Relaxed surfaces of KNbTe2 (P21/m)

Miller indices refer to the conventional cell with roughly a = 6.8 Å, b = 3.9 Å, c = 8.9 Å, beta = 104.8°. A slab's termination, or an adsorbate's site, needn't be the most stable one. Unless it was free, the lattice is the bulk crystal's, which may come from another functional.

A (10-1) slab (6 K, 6 Nb and 12 Te atoms), relaxed in r2SCAN+rVV10:
24
Lattice="3.8792 0 0 0 9.5724 0 0 0 31.4023" pbc="T T F"
K 0.97 5.474 7.405
Te 2.909 2.584 7.734
Te 2.909 8.31 8.163
Nb 0.97 0.693 8.72
K 2.909 4.381 10.796
Nb 2.909 9.169 10.872
Te 0.97 1.591 11.27
Te 0.97 7.125 11.533
Te 2.909 9.113 13.876
Te 2.909 5.096 14.169
K 0.97 2.394 14.394
Nb 0.97 7.057 14.581
Nb 2.909 5.957 16.821
K 2.909 1.048 17.009
Te 0.97 7.918 17.233
Te 0.97 3.901 17.526
Te 2.909 5.889 19.869
Te 2.909 1.851 20.133
Nb 0.97 3.845 20.53
K 0.97 8.633 20.606
Nb 2.909 2.749 22.682
Te 0.97 4.704 23.239
Te 0.97 0.857 23.668
K 2.909 7.54 23.998

A (001) slab (4 K, 4 Nb and 8 Te atoms), relaxed in r2SCAN+rVV10:
16
Lattice="3.8792 0 0 0 6.7769 0 0 0 32.3496" pbc="T T F"
K 0.97 3.62 8.028
Te 0.97 0.574 9.843
Te 2.909 3.942 10.572
Nb 2.909 1.24 11.787
Nb 0.97 5.552 11.971
Te 0.97 2.811 13.324
Te 2.909 6.203 13.876
K 2.909 3.663 16.005
K 0.97 0.667 16.345
Te 0.97 4.904 18.474
Te 2.909 1.519 19.026
Nb 2.909 5.555 20.379
Nb 0.97 3.089 20.562
Te 0.97 0.388 21.778
Te 2.909 3.756 22.507
K 2.909 0.71 24.322

A (10-2) slab (6 K, 6 Nb and 12 Te atoms), relaxed in r2SCAN+rVV10 with the first 10 atoms held:
24
Lattice="3.8792 0 0 0 14.0086 0 0 0 27.6931" pbc="T T F"
Te 0.97 3.992 11.653
Te 2.909 11.169 11.91
K 2.909 6.489 12.8
Nb 0.97 12.844 13.029
Te 2.909 1 13.253
Te 0.97 8.788 14.44
Nb 2.909 10.952 14.664
K 0.97 3.299 14.893
Te 0.97 12.627 15.783
Te 2.909 5.796 16.04
Te 2.909 2.682 7.68
K 2.909 13.365 7.804
Nb 0.97 4.215 8.986
Te 2.909 6.336 8.95
K 0.97 8.823 10.31
Te 0.97 0.149 10.354
Nb 2.909 2.317 10.511
Nb 0.97 7.471 17.183
Te 2.909 9.639 17.339
K 2.909 0.965 17.383
Te 0.97 3.452 18.743
Nb 2.909 5.573 18.707
K 0.97 10.431 19.889
Te 0.97 7.106 20.013

A (110) slab (8 K, 8 Nb and 16 Te atoms), relaxed in r2SCAN+rVV10:
32
Lattice="7.8086 0 0 -2.1237 8.6233 0 0 0 28.6473" pbc="T T F"
K 4.139 4.62 7.145
Te 1.898 2.215 8.182
Te 5.81 1.871 8.338
Nb 3.58 0.608 9.626
Nb 0.359 0.608 9.802
Te -0.12 7.058 10.111
Te 3.782 7.447 10.07
K 5.662 4.445 10.598
K 1.979 4.569 10.774
Te -0.124 2.172 11.928
Te 3.871 1.697 11.996
Nb -0.624 8.602 12.487
Nb 6.216 0.029 12.976
Te 5.718 6.47 13.434
Te 1.781 7.005 13.507
K 3.61 4.03 14.207
K 0.147 4.119 14.44
Te 1.977 1.143 15.14
Te 5.849 1.679 15.213
Nb 5.35 8.119 15.671
Nb 2.258 8.17 16.16
Te 3.882 5.977 16.72
Te -0.113 6.451 16.651
K 1.779 3.58 17.874
K 5.905 3.704 18.049
Te 3.877 1.09 18.536
Te -0.025 0.702 18.578
Nb 3.398 7.54 18.846
Nb 0.178 7.541 19.021
Te 5.756 6.278 20.309
Te 1.86 5.933 20.465
K -0.381 3.528 21.502
